Relaxed structures: Au2Al with Pd on 2 of 16 Au sites and Ga on 2 of 8 Al sites

The cell and atoms relaxed within their starting symmetry. The learned potential PET-MAD chose the sites of any additives.

The crystal (Al6Au14Ga2Pd2), relaxed in r2SCAN:
24
Lattice="6.2485 0.0001 0.0005 3.1253 6.8641 -0.0444 3.1248 -0.0574 9.1286" pbc="T T T"
Au 0.786 1.079 0.624
Au 3.906 1.145 0.69
Au 7.045 3.891 1.096
Au 3.886 4.042 1.087
Ga 5.535 5.988 1.912
Ga 8.518 6.001 1.88
Al 2.391 2.436 2.577
Al 5.422 2.462 2.599
Pd 3.921 0.521 3.46
Au 7.011 0.502 3.47
Au 3.928 4.381 3.905
Au 7.014 4.405 3.883
Au 8.597 2.321 5.244
Au 5.475 2.282 5.292
Au 8.579 6.193 5.582
Au 5.48 6.313 5.592
Al 6.974 4.282 6.54
Al 10.208 4.276 6.562
Al 6.985 0.914 7.144
Al 3.952 0.95 7.104
Pd 5.488 2.853 8.024
Au 8.572 2.872 8.035
Au 11.702 5.774 8.349
Au 8.608 5.801 8.366
